Relaxed structures: P63/mmc MoS2(0001) on P-3m1 HfSe2(0001)

9 cells of MoS2(0001) on 7 of HfSe2(0001), with [1-210] along [5-4-10]; the film is strained by +4.3% and +4.3% in the plane and −1.7% along its normal. The learned potential PET-MAD placed the film on the substrate, for up to three pairs of terminations. DFT then relaxed up to 6 Å on each side of the interface, with the rest of the substrate held and the rest of the film rigid, and the same atoms of each slab alone.

The interface (28 Hf, 36 Mo, 72 S and 56 Se atoms), relaxed in r2SCAN+rVV10:
192
Lattice="-1.8774 9.7552 0 -7.5095 -6.5034 0 0 0 60.48" pbc="T T F"
Se -7.512 -2.169 7.078
Se -3.757 -2.169 7.078
Se -5.635 1.083 7.078
Se -1.88 1.083 7.078
Se -7.512 4.334 7.078
Se -3.757 4.334 7.078
Se -1.88 7.586 7.078
Hf -5.636 -3.258 8.632
Hf -7.514 -0.006 8.632
Hf -3.759 -0.006 8.632
Hf -5.636 3.245 8.632
Hf -1.882 3.245 8.632
Hf -3.759 6.497 8.632
Hf -1.882 9.749 8.632
Se -7.511 -4.334 10.183
Se -5.634 -1.082 10.183
Se -1.879 -1.082 10.183
Se -7.511 2.17 10.183
Se -3.756 2.17 10.183
Se -5.634 5.422 10.183
Se -1.879 5.422 10.183
Se -7.51 -2.168 13.289
Se -3.755 -2.168 13.289
Se -5.632 1.084 13.289
Se -1.877 1.084 13.289
Se -7.51 4.336 13.289
Se -3.755 4.336 13.289
Se -1.877 7.587 13.289
Hf -5.632 -3.252 14.844
Hf -7.51 0 14.844
Hf -3.755 0 14.844
Hf 0 0 14.844
Hf -5.632 3.252 14.844
Hf -1.877 3.252 14.844
Hf -3.755 6.503 14.844
Se -7.51 -4.336 16.4
Se -5.632 -1.084 16.4
Se -1.877 -1.084 16.4
Se -7.51 2.168 16.4
Se -3.755 2.168 16.4
Se -5.632 5.42 16.4
Se -1.877 5.42 16.4
Se -7.51 -2.168 19.48
Se -3.755 -2.168 19.48
Se -5.632 1.084 19.48
Se -1.877 1.084 19.48
Se -7.51 4.336 19.48
Se -3.755 4.336 19.48
Se -1.877 7.587 19.48
Hf -5.632 -3.252 21.035
Hf -7.51 0 21.035
Hf -3.755 0 21.035
Hf 0 0 21.035
Hf -5.632 3.252 21.035
Hf -1.877 3.252 21.035
Hf -3.755 6.503 21.035
Se -7.51 -4.336 22.59
Se -5.632 -1.084 22.59
Se -1.877 -1.084 22.59
Se -7.51 2.168 22.59
Se -3.755 2.168 22.59
Se -5.632 5.42 22.59
Se -1.877 5.42 22.59
Se -7.513 -2.164 25.677
Se -3.75 -2.165 25.682
Se -5.634 1.086 25.68
Se -1.876 1.088 25.679
Se -7.512 4.339 25.676
Se -3.757 4.347 25.683
Se -1.883 7.588 25.684
Hf -5.633 -3.251 27.231
Hf -7.511 0.002 27.238
Hf -3.754 0.003 27.237
Hf -0.002 0.004 27.237
Hf -5.634 3.256 27.235
Hf -1.876 3.257 27.235
Hf -3.755 6.508 27.251
Se -7.508 -4.329 28.798
Se -5.624 -1.087 28.787
Se -1.872 -1.075 28.802
Se -7.514 2.165 28.788
Se -3.755 2.179 28.78
Se -5.64 5.423 28.799
Se -1.875 5.42 28.804
S -5.626 -3.763 32.13
S -3.135 -1.6 32.138
S -0.622 0.568 32.132
S -6.868 2.747 32.149
S -1.246 3.819 32.133
S -4.366 4.9 32.138
S -1.871 7.083 32.133
S -6.261 -0.502 32.15
S -3.751 1.645 32.158
Mo -6.88 -2.319 33.65
Mo -8.13 4.187 33.65
Mo -2.493 5.269 33.648
Mo -5.627 6.348 33.649
Mo -3.128 8.52 33.648
Mo -4.38 -0.156 33.663
Mo -7.507 0.94 33.658
Mo -1.87 2.013 33.654
Mo -4.995 3.1 33.662
S -5.628 -3.764 35.163
S -3.124 -1.604 35.167
S -6.261 -0.513 35.171
S -0.62 0.569 35.164
S -3.745 1.652 35.175
S -6.879 2.747 35.172
S -1.245 3.823 35.164
S -4.369 4.91 35.166
S -1.876 7.078 35.164
S -6.879 -2.319 38.256
S -4.376 -0.151 38.256
S -7.505 0.933 38.256
S -1.873 2.016 38.256
S -5.002 3.1 38.256
S -8.131 4.184 38.256
S -2.499 5.268 38.256
S -5.628 6.352 38.256
S -3.124 8.52 38.256
Mo -5.627 -3.764 39.775
Mo -3.123 -1.596 39.775
Mo -6.253 -0.512 39.775
Mo -0.62 0.572 39.775
Mo -3.749 1.656 39.775
Mo -6.878 2.74 39.775
Mo -1.246 3.824 39.775
Mo -4.375 4.907 39.775
Mo -1.872 7.075 39.775
S -6.878 -2.32 41.294
S -4.375 -0.152 41.294
S -7.504 0.932 41.294
S -1.872 2.015 41.294
S -5.001 3.099 41.294
S -8.13 4.183 41.294
S -2.498 5.267 41.294
S -5.627 6.351 41.294
S -3.124 8.519 41.294
S -5.626 -3.766 44.348
S -3.122 -1.598 44.348
S -6.251 -0.514 44.348
S -0.619 0.57 44.348
S -3.748 1.654 44.348
S -6.877 2.738 44.348
S -1.245 3.822 44.348
S -4.374 4.905 44.348
S -1.871 7.073 44.348
Mo -6.878 -2.321 45.866
Mo -4.375 -0.153 45.866
Mo -7.504 0.93 45.866
Mo -1.871 2.014 45.866
Mo -5 3.098 45.866
Mo -8.129 4.182 45.866
Mo -2.497 5.266 45.866
Mo -5.626 6.35 45.866
Mo -3.123 8.518 45.866
S -5.626 -3.767 47.385
S -3.123 -1.599 47.385
S -6.252 -0.515 47.385
S -0.619 0.569 47.385
S -3.748 1.653 47.385
S -6.877 2.737 47.385
S -1.245 3.821 47.385
S -4.374 4.904 47.385
S -1.871 7.072 47.385
S -6.885 -2.316 50.423
S -4.382 -0.148 50.423
S -7.511 0.936 50.423
S -1.879 2.02 50.423
S -5.008 3.104 50.423
S -8.136 4.187 50.423
S -2.504 5.271 50.423
S -5.633 6.355 50.423
S -3.13 8.523 50.423
Mo -5.631 -3.761 51.942
Mo -3.128 -1.593 51.942
Mo -6.257 -0.509 51.942
Mo -0.625 0.575 51.942
Mo -3.754 1.658 51.942
Mo -6.883 2.742 51.942
Mo -1.25 3.826 51.942
Mo -4.379 4.91 51.942
Mo -1.876 7.078 51.942
S -6.883 -2.316 53.46
S -4.38 -0.149 53.46
S -7.509 0.935 53.46
S -1.877 2.019 53.46
S -5.005 3.103 53.46
S -8.135 4.187 53.46
S -2.502 5.271 53.46
S -5.631 6.355 53.46
S -3.128 8.523 53.46

The strained slab of P63/mmc MoS2(0001) alone (36 Mo and 72 S atoms), relaxed in r2SCAN+rVV10:
108
Lattice="-1.8774 9.7552 0 -7.5095 -6.5034 0 0 0 34.56" pbc="T T F"
S -5.629 -3.761 6.628
S -3.126 -1.593 6.628
S -6.255 -0.509 6.628
S -0.623 0.575 6.628
S -3.752 1.659 6.628
S -6.881 2.743 6.628
S -1.249 3.826 6.628
S -4.378 4.91 6.628
S -1.874 7.078 6.628
Mo -6.881 -2.316 8.142
Mo -4.378 -0.148 8.142
Mo -7.507 0.936 8.142
Mo -1.875 2.02 8.142
Mo -5.003 3.104 8.142
Mo -8.133 4.188 8.142
Mo -2.5 5.271 8.142
Mo -5.629 6.355 8.142
Mo -3.126 8.523 8.142
S -5.629 -3.761 9.656
S -3.126 -1.594 9.656
S -6.255 -0.51 9.656
S -0.623 0.574 9.656
S -3.752 1.658 9.656
S -6.881 2.742 9.656
S -1.249 3.826 9.656
S -4.377 4.91 9.656
S -1.874 7.078 9.656
S -6.882 -2.324 12.716
S -4.379 -0.156 12.716
S -7.508 0.928 12.716
S -1.875 2.012 12.716
S -5.004 3.096 12.716
S -8.133 4.18 12.716
S -2.501 5.264 12.716
S -5.63 6.348 12.716
S -3.127 8.515 12.716
Mo -5.629 -3.768 14.234
Mo -3.126 -1.6 14.234
Mo -6.255 -0.516 14.234
Mo -0.623 0.567 14.234
Mo -3.752 1.651 14.234
Mo -6.881 2.735 14.234
Mo -1.249 3.819 14.234
Mo -4.378 4.903 14.234
Mo -1.875 7.071 14.234
S -6.881 -2.325 15.753
S -4.378 -0.157 15.753
S -7.507 0.927 15.753
S -1.875 2.011 15.753
S -5.004 3.095 15.753
S -8.133 4.179 15.753
S -2.5 5.263 15.753
S -5.629 6.347 15.753
S -3.126 8.514 15.753
S -5.628 -3.77 18.807
S -3.125 -1.602 18.807
S -6.254 -0.518 18.807
S -0.622 0.566 18.807
S -3.751 1.649 18.807
S -6.88 2.733 18.807
S -1.248 3.817 18.807
S -4.377 4.901 18.807
S -1.873 7.069 18.807
Mo -6.88 -2.326 20.326
Mo -4.377 -0.158 20.326
Mo -7.506 0.926 20.326
Mo -1.874 2.01 20.326
Mo -5.003 3.094 20.326
Mo -8.132 4.178 20.326
Mo -2.5 5.262 20.326
Mo -5.629 6.346 20.326
Mo -3.126 8.513 20.326
S -5.628 -3.771 21.844
S -3.125 -1.603 21.844
S -6.254 -0.519 21.844
S -0.622 0.565 21.844
S -3.751 1.648 21.844
S -6.88 2.732 21.844
S -1.248 3.816 21.844
S -4.377 4.9 21.844
S -1.874 7.068 21.844
S -6.888 -2.321 24.882
S -4.384 -0.153 24.882
S -7.513 0.931 24.882
S -1.881 2.015 24.882
S -5.01 3.099 24.882
S -8.139 4.183 24.882
S -2.507 5.267 24.882
S -5.636 6.351 24.882
S -3.133 8.519 24.882
Mo -5.634 -3.766 26.402
Mo -3.13 -1.598 26.402
Mo -6.259 -0.514 26.402
Mo -0.627 0.57 26.402
Mo -3.756 1.654 26.402
Mo -6.885 2.738 26.402
Mo -1.253 3.822 26.402
Mo -4.382 4.906 26.402
Mo -1.879 7.073 26.402
S -6.886 -2.321 27.92
S -4.382 -0.153 27.92
S -7.511 0.931 27.92
S -1.879 2.015 27.92
S -5.008 3.099 27.92
S -8.137 4.183 27.92
S -2.505 5.267 27.92
S -5.634 6.35 27.92
S -3.131 8.518 27.92
